Relaxed structures from a DFT study of ZnEt2 adsorbed on hydroxylated anatase TiO2(001), with 4.7 terminal OH per nm²

They can include metastable forms and reference structures, such as a clean host or a free molecule. Learned potentials proposed many of the starting structures, and made any amorphous part.

A slab (C4H22O78Ti36Zn), relaxed in r2SCAN+rVV10 with the first 63 atoms held:
141
Lattice="11.3252 0 0 0 11.3252 0 0 0 36" pbc="T T F"
H 8.209 0.358 5
H 1.219 0.565 5.51
H 5.074 3.08 5.616
O 7.602 0.597 5.709
H 11.316 2.146 5.725
O 0.296 0.587 5.818
O 3.492 0.589 5.821
H 3.692 1.567 5.768
H 7.426 2.144 5.76
O 11.254 3.138 5.788
O 4.137 3.077 5.883
O 7.269 3.125 5.881
O 0.017 5.879 6.621
O 3.733 5.895 6.627
O 7.56 5.909 6.598
O 11.28 9.149 6.622
O 3.805 9.166 6.598
O 7.571 9.197 6.658
Ti 11.31 4.165 7.205
Ti 3.755 10.856 7.22
Ti 7.536 10.867 7.233
Ti 3.772 4.221 7.28
Ti 7.527 4.213 7.252
Ti 11.322 10.812 7.269
Ti -0.001 7.499 7.414
Ti 3.772 7.538 7.405
Ti 7.549 7.511 7.417
O 9.453 11.131 7.65
O 5.666 11.151 7.643
O 1.909 3.917 7.657
O 9.411 4.004 7.693
O 5.644 4.198 7.778
O 5.663 7.532 7.775
O 9.434 7.519 7.785
O 1.884 7.566 7.78
O 1.871 10.9 7.752
O 3.765 3.738 9.233
O 7.541 3.722 9.218
O 11.323 3.737 9.187
O 7.551 11.246 9.197
O 11.315 11.25 9.237
O 3.781 11.277 9.204
O 3.774 7.502 9.328
O 7.546 7.479 9.333
O 11.324 7.494 9.337
Ti 1.874 3.714 9.639
Ti 9.431 3.734 9.633
Ti 5.655 11.305 9.639
Ti 9.438 11.298 9.65
Ti 5.659 3.75 9.663
Ti 1.887 7.501 9.727
Ti 5.658 7.518 9.728
Ti 9.437 7.51 9.728
Ti 1.89 11.271 9.658
O 1.877 1.839 10.058
O 5.665 1.846 10.059
O 9.434 1.844 10.06
O 1.883 5.615 10.093
O 5.657 5.631 10.125
O 9.435 5.617 10.103
O 1.894 9.389 10.119
O 5.66 9.404 10.093
O 9.427 9.398 10.096
O 5.645 11.286 11.599
O 9.437 11.298 11.639
O 1.871 3.722 11.671
O 5.665 3.723 11.692
O 9.434 3.727 11.68
O 1.881 7.508 11.684
O 5.666 7.518 11.701
O 9.422 7.512 11.685
O 1.888 11.294 11.652
Ti 1.884 9.411 12.039
Ti 5.655 9.408 12.03
Ti 9.427 9.416 12.028
Ti 5.653 1.824 12.076
Ti 1.887 1.855 12.103
Ti 9.437 1.868 12.099
Ti 1.878 5.603 12.105
Ti 5.665 5.585 12.123
Ti 9.429 5.605 12.124
O 3.77 9.419 12.433
O 7.542 9.432 12.426
O 11.318 9.404 12.422
O 7.555 1.822 12.509
O 11.317 1.813 12.546
O 3.766 1.853 12.526
O 3.778 5.636 12.531
O 11.319 5.613 12.539
O 7.537 5.622 12.572
O 5.666 1.38 13.954
O 1.892 5.902 14.03
O 1.879 9.438 13.987
O 9.431 9.394 13.977
O 5.656 9.471 13.981
O 1.89 1.677 14.077
O 9.418 1.717 14.101
O 5.636 5.743 14.125
O 9.441 5.875 14.064
Ti 7.542 9.412 14.346
Ti 11.316 9.41 14.335
Ti 3.77 9.43 14.352
Ti 0.009 1.43 14.516
Ti 3.793 1.405 14.502
Ti 7.539 1.391 14.467
Ti 0.002 6.08 14.515
Ti 3.777 6.074 14.494
Ti 7.55 6.052 14.556
O 0.023 7.78 15.105
O 3.785 7.757 15.09
O 7.492 7.762 15.098
O 7.602 11.056 15.139
O 11.284 11.087 15.102
O 3.731 11.051 15.165
O 7.116 2.552 15.826
O 4.111 2.506 15.858
O 0.058 2.5 16.004
H 3.893 3.48 15.963
H 0.117 4.059 16.002
O 3.524 4.987 15.974
O 0.101 5.061 15.972
O 7.659 5.071 16.039
H 6.168 2.541 16.066
H 7.519 4.083 16.05
H 2.645 5.046 16.377
H 10.798 2.348 16.766
H 9.4 7.672 16.825
H 9.173 2.889 17.253
Zn 9.451 5.345 17.78
C 9.573 7.283 17.833
H 0.427 7.441 17.793
C 9.385 3.431 18.185
H 8.744 7.666 18.44
C 10.905 7.812 18.374
H 10.959 8.908 18.355
H 10.367 3.103 18.556
H 7.311 3.355 18.855
C 8.303 3.056 19.204
H 8.263 1.98 19.401
H 11.071 7.507 19.41
H 8.467 3.554 20.162

A slab (C4H22O78Ti36Zn), relaxed in r2SCAN+rVV10 with the first 63 atoms held:
141
Lattice="11.3252 0 0 0 11.3252 0 0 0 36" pbc="T T F"
H 8.209 0.358 5
H 1.219 0.565 5.51
H 5.074 3.08 5.616
O 7.602 0.597 5.709
H 11.316 2.146 5.725
O 0.296 0.587 5.818
O 3.492 0.589 5.821
H 3.692 1.567 5.768
H 7.426 2.144 5.76
O 11.254 3.138 5.788
O 4.137 3.077 5.883
O 7.269 3.125 5.881
O 0.017 5.879 6.621
O 3.733 5.895 6.627
O 7.56 5.909 6.598
O 11.28 9.149 6.622
O 3.805 9.166 6.598
O 7.571 9.197 6.658
Ti 11.31 4.165 7.205
Ti 3.755 10.856 7.22
Ti 7.536 10.867 7.233
Ti 3.772 4.221 7.28
Ti 7.527 4.213 7.252
Ti 11.322 10.812 7.269
Ti -0.001 7.499 7.414
Ti 3.772 7.538 7.405
Ti 7.549 7.511 7.417
O 9.453 11.131 7.65
O 5.666 11.151 7.643
O 1.909 3.917 7.657
O 9.411 4.004 7.693
O 5.644 4.198 7.778
O 5.663 7.532 7.775
O 9.434 7.519 7.785
O 1.884 7.566 7.78
O 1.871 10.9 7.752
O 3.765 3.738 9.233
O 7.541 3.722 9.218
O 11.323 3.737 9.187
O 7.551 11.246 9.197
O 11.315 11.25 9.237
O 3.781 11.277 9.204
O 3.774 7.502 9.328
O 7.546 7.479 9.333
O 11.324 7.494 9.337
Ti 1.874 3.714 9.639
Ti 9.431 3.734 9.633
Ti 5.655 11.305 9.639
Ti 9.438 11.298 9.65
Ti 5.659 3.75 9.663
Ti 1.887 7.501 9.727
Ti 5.658 7.518 9.728
Ti 9.437 7.51 9.728
Ti 1.89 11.271 9.658
O 1.877 1.839 10.058
O 5.665 1.846 10.059
O 9.434 1.844 10.06
O 1.883 5.615 10.093
O 5.657 5.631 10.125
O 9.435 5.617 10.103
O 1.894 9.389 10.119
O 5.66 9.404 10.093
O 9.427 9.398 10.096
O 5.648 11.287 11.607
O 9.44 11.296 11.638
O 1.872 3.721 11.673
O 5.667 3.722 11.693
O 9.429 3.726 11.677
O 1.888 7.51 11.672
O 5.659 7.517 11.7
O 9.428 7.509 11.687
O 1.885 11.291 11.654
Ti 1.886 9.411 12.041
Ti 5.659 9.41 12.031
Ti 9.43 9.415 12.031
Ti 5.656 1.83 12.08
Ti 1.883 1.857 12.107
Ti 9.433 1.869 12.09
Ti 1.876 5.609 12.097
Ti 5.671 5.589 12.125
Ti 9.431 5.604 12.126
O 3.771 9.408 12.441
O 7.544 9.409 12.428
O 11.323 9.381 12.429
O 3.766 1.839 12.527
O 7.553 1.814 12.507
O 11.314 1.814 12.541
O 3.777 5.613 12.531
O 11.321 5.598 12.539
O 7.541 5.617 12.574
O 5.665 1.447 13.982
O 1.892 6.021 13.995
O 1.884 9.423 13.996
O 9.434 9.43 13.977
O 5.658 9.485 13.981
O 1.886 1.679 14.081
O 9.418 1.732 14.088
O 5.632 5.78 14.115
O 9.451 5.872 14.066
Ti 11.318 9.402 14.344
Ti 3.773 9.419 14.36
Ti 7.543 9.412 14.353
Ti 3.785 1.402 14.5
Ti 7.547 1.404 14.478
Ti 11.308 1.434 14.515
Ti 0.006 6.088 14.513
Ti 3.772 6.08 14.476
Ti 7.557 6.059 14.562
O 3.806 7.765 15.109
O 7.528 7.778 15.12
O 11.309 7.792 15.148
O 7.604 11.071 15.127
O 11.32 11.091 15.1
O 3.728 11.058 15.184
O 4.048 2.435 15.939
O 7.201 2.529 15.89
O 3.422 4.927 15.883
O 0.217 5.015 15.901
O 11.307 2.47 16.031
H 3.844 3.417 15.998
H 0.06 4.033 16.018
O 7.618 5.07 16.007
H 7.56 4.079 16.066
H 2.485 4.945 16.148
H 6.275 2.501 16.191
H 5.536 9.502 16.686
H 0.476 2.103 16.79
H 1.517 0.564 17.119
H 6.326 0.505 17.368
C 5.881 9.746 17.695
H 6.932 9.442 17.75
Zn 3.856 0.515 17.898
H 1.952 2.092 17.925
C 1.974 0.996 18.018
C 5.688 11.229 18.023
H 5.326 9.095 18.374
H 6.045 0.103 19.039
C 1.217 0.541 19.269
H 0.164 0.84 19.259
H 1.239 10.779 19.372
H 1.659 0.956 20.177

A slab (C4H22O78Ti36Zn), relaxed in r2SCAN+rVV10 with the first 63 atoms held:
141
Lattice="11.3252 0 0 0 11.3252 0 0 0 36" pbc="T T F"
H 8.209 0.358 5
H 1.219 0.565 5.51
H 5.074 3.08 5.616
O 7.602 0.597 5.709
H 11.316 2.146 5.725
O 0.296 0.587 5.818
O 3.492 0.589 5.821
H 3.692 1.567 5.768
H 7.426 2.144 5.76
O 11.254 3.138 5.788
O 4.137 3.077 5.883
O 7.269 3.125 5.881
O 0.017 5.879 6.621
O 3.733 5.895 6.627
O 7.56 5.909 6.598
O 11.28 9.149 6.622
O 3.805 9.166 6.598
O 7.571 9.197 6.658
Ti 11.31 4.165 7.205
Ti 3.755 10.856 7.22
Ti 7.536 10.867 7.233
Ti 3.772 4.221 7.28
Ti 7.527 4.213 7.252
Ti 11.322 10.812 7.269
Ti -0.001 7.499 7.414
Ti 3.772 7.538 7.405
Ti 7.549 7.511 7.417
O 9.453 11.131 7.65
O 5.666 11.151 7.643
O 1.909 3.917 7.657
O 9.411 4.004 7.693
O 5.644 4.198 7.778
O 5.663 7.532 7.775
O 9.434 7.519 7.785
O 1.884 7.566 7.78
O 1.871 10.9 7.752
O 3.765 3.738 9.233
O 7.541 3.722 9.218
O 11.323 3.737 9.187
O 7.551 11.246 9.197
O 11.315 11.25 9.237
O 3.781 11.277 9.204
O 3.774 7.502 9.328
O 7.546 7.479 9.333
O 11.324 7.494 9.337
Ti 1.874 3.714 9.639
Ti 9.431 3.734 9.633
Ti 5.655 11.305 9.639
Ti 9.438 11.298 9.65
Ti 5.659 3.75 9.663
Ti 1.887 7.501 9.727
Ti 5.658 7.518 9.728
Ti 9.437 7.51 9.728
Ti 1.89 11.271 9.658
O 1.877 1.839 10.058
O 5.665 1.846 10.059
O 9.434 1.844 10.06
O 1.883 5.615 10.093
O 5.657 5.631 10.125
O 9.435 5.617 10.103
O 1.894 9.389 10.119
O 5.66 9.404 10.093
O 9.427 9.398 10.096
O 1.884 11.287 11.65
O 5.655 11.293 11.623
O 9.438 11.29 11.632
O 1.883 3.721 11.674
O 5.665 3.725 11.691
O 9.421 3.725 11.679
O 1.883 7.51 11.672
O 5.656 7.518 11.696
O 9.432 7.508 11.688
Ti 1.884 9.41 12.039
Ti 5.657 9.415 12.029
Ti 9.432 9.413 12.029
Ti 5.66 1.844 12.099
Ti 1.888 1.852 12.103
Ti 9.433 1.861 12.088
Ti 1.876 5.606 12.096
Ti 5.664 5.596 12.122
Ti 9.43 5.598 12.125
O 3.77 9.404 12.437
O 7.545 9.395 12.424
O 11.321 9.379 12.432
O 3.773 1.824 12.537
O 7.55 1.811 12.519
O 11.319 1.823 12.523
O 3.773 5.613 12.531
O 11.319 5.59 12.542
O 7.538 5.618 12.574
O 5.67 1.597 14.043
O 1.891 6.026 13.996
O 1.884 9.431 13.997
O 9.43 9.448 13.98
O 5.659 9.465 13.979
O 1.88 1.643 14.061
O 9.432 1.659 14.051
O 5.627 5.811 14.106
O 9.446 5.87 14.068
Ti 7.544 9.402 14.343
Ti 11.319 9.4 14.348
Ti 3.772 9.421 14.354
Ti 3.778 1.413 14.52
Ti 7.555 1.399 14.501
Ti 11.31 1.415 14.498
Ti 0.003 6.085 14.512
Ti 3.768 6.093 14.479
Ti 7.55 6.059 14.553
O 3.8 7.776 15.12
O 7.528 7.783 15.127
O 11.302 7.789 15.148
O 7.547 11.07 15.133
O 11.322 11.08 15.112
O 3.77 11.062 15.17
O 3.432 4.948 15.892
O 0.215 5.013 15.902
O 3.828 2.403 16.01
O 7.551 2.479 15.978
O 11.293 2.469 16.003
H 3.765 3.4 16.042
H 0.064 4.029 16.008
O 7.58 5.043 15.975
H 7.606 4.048 16.05
H 2.495 4.971 16.155
H 0.384 2.064 16.786
H 7.103 2.17 16.781
H 1.601 0.594 16.933
H 6.194 0.733 17.496
C 1.839 0.766 17.988
Zn 3.768 0.982 18.028
H 5.789 3.276 18.005
H 1.416 1.74 18.283
C 5.669 1.107 18.387
H 1.628 9.999 18.551
H 0.139 10.916 18.733
C 6.093 2.539 18.756
C 1.227 10.975 18.836
H 7.174 2.647 18.904
H 5.96 0.421 19.187
H 5.625 2.853 19.692
H 1.443 11.109 19.898

A slab (C4H22O78Ti36Zn), relaxed in r2SCAN+rVV10 with the first 63 atoms held:
141
Lattice="11.3252 0 0 0 11.3252 0 0 0 36" pbc="T T F"
H 8.209 0.358 5
H 1.219 0.565 5.51
H 5.074 3.08 5.616
O 7.602 0.597 5.709
H 11.316 2.146 5.725
O 0.296 0.587 5.818
O 3.492 0.589 5.821
H 3.692 1.567 5.768
H 7.426 2.144 5.76
O 11.254 3.138 5.788
O 4.137 3.077 5.883
O 7.269 3.125 5.881
O 0.017 5.879 6.621
O 3.733 5.895 6.627
O 7.56 5.909 6.598
O 11.28 9.149 6.622
O 3.805 9.166 6.598
O 7.571 9.197 6.658
Ti 11.31 4.165 7.205
Ti 3.755 10.856 7.22
Ti 7.536 10.867 7.233
Ti 3.772 4.221 7.28
Ti 7.527 4.213 7.252
Ti 11.322 10.812 7.269
Ti -0.001 7.499 7.414
Ti 3.772 7.538 7.405
Ti 7.549 7.511 7.417
O 9.453 11.131 7.65
O 5.666 11.151 7.643
O 1.909 3.917 7.657
O 9.411 4.004 7.693
O 5.644 4.198 7.778
O 5.663 7.532 7.775
O 9.434 7.519 7.785
O 1.884 7.566 7.78
O 1.871 10.9 7.752
O 3.765 3.738 9.233
O 7.541 3.722 9.218
O 11.323 3.737 9.187
O 7.551 11.246 9.197
O 11.315 11.25 9.237
O 3.781 11.277 9.204
O 3.774 7.502 9.328
O 7.546 7.479 9.333
O 11.324 7.494 9.337
Ti 1.874 3.714 9.639
Ti 9.431 3.734 9.633
Ti 5.655 11.305 9.639
Ti 9.438 11.298 9.65
Ti 5.659 3.75 9.663
Ti 1.887 7.501 9.727
Ti 5.658 7.518 9.728
Ti 9.437 7.51 9.728
Ti 1.89 11.271 9.658
O 1.877 1.839 10.058
O 5.665 1.846 10.059
O 9.434 1.844 10.06
O 1.883 5.615 10.093
O 5.657 5.631 10.125
O 9.435 5.617 10.103
O 1.894 9.389 10.119
O 5.66 9.404 10.093
O 9.427 9.398 10.096
O 5.644 11.287 11.6
O 9.441 11.297 11.638
O 1.872 3.722 11.671
O 5.663 3.723 11.692
O 9.435 3.727 11.679
O 1.88 7.508 11.684
O 5.668 7.519 11.702
O 9.421 7.512 11.686
O 1.887 11.293 11.652
Ti 1.885 9.411 12.039
Ti 5.655 9.409 12.03
Ti 9.428 9.416 12.028
Ti 5.654 1.825 12.078
Ti 1.889 1.855 12.104
Ti 9.437 1.867 12.098
Ti 1.876 5.602 12.106
Ti 5.664 5.585 12.123
Ti 9.43 5.604 12.124
O 3.77 9.416 12.432
O 7.543 9.437 12.425
O 11.318 9.4 12.424
O 7.555 1.821 12.508
O 11.318 1.815 12.547
O 3.768 1.851 12.527
O 3.777 5.638 12.531
O 11.318 5.612 12.542
O 7.537 5.617 12.571
O 5.669 1.398 13.962
O 1.891 5.899 14.033
O 1.879 9.443 13.988
O 9.432 9.398 13.979
O 5.656 9.479 13.98
O 1.89 1.674 14.074
O 9.419 1.715 14.096
O 5.635 5.735 14.124
O 9.44 5.876 14.063
Ti 7.542 9.416 14.344
Ti 11.317 9.41 14.336
Ti 3.771 9.432 14.351
Ti 0.008 1.432 14.516
Ti 3.793 1.407 14.506
Ti 7.543 1.396 14.47
Ti 0.001 6.08 14.52
Ti 3.777 6.074 14.494
Ti 7.549 6.049 14.553
O 0.029 7.783 15.11
O 3.788 7.758 15.087
O 7.485 7.76 15.077
O 7.601 11.06 15.139
O 11.289 11.092 15.103
O 3.734 11.052 15.166
O 7.149 2.557 15.837
O 4.091 2.502 15.868
O 0.053 2.501 16.008
H 3.885 3.479 15.968
H 0.063 4.073 16.032
O 3.521 4.99 15.975
O 0.085 5.071 15.98
H 6.208 2.545 16.098
H 7.546 4.096 16.07
O 7.659 5.086 16.051
H 2.637 5.043 16.367
H 10.972 2.25 16.849
H 9.453 7.781 16.76
H 9.263 3.027 17.436
C 9.286 7.457 17.792
H 7.108 7.656 17.779
Zn 9.326 5.514 17.85
H 7.941 9.142 18.224
C 9.414 3.628 18.342
C 7.973 8.05 18.318
H 10.133 7.853 18.365
H 0.276 3.481 18.543
H 8.542 3.394 18.964
C 10.69 3.212 19.086
H 10.736 2.135 19.294
H 7.821 7.82 19.375
H 10.761 3.715 20.053
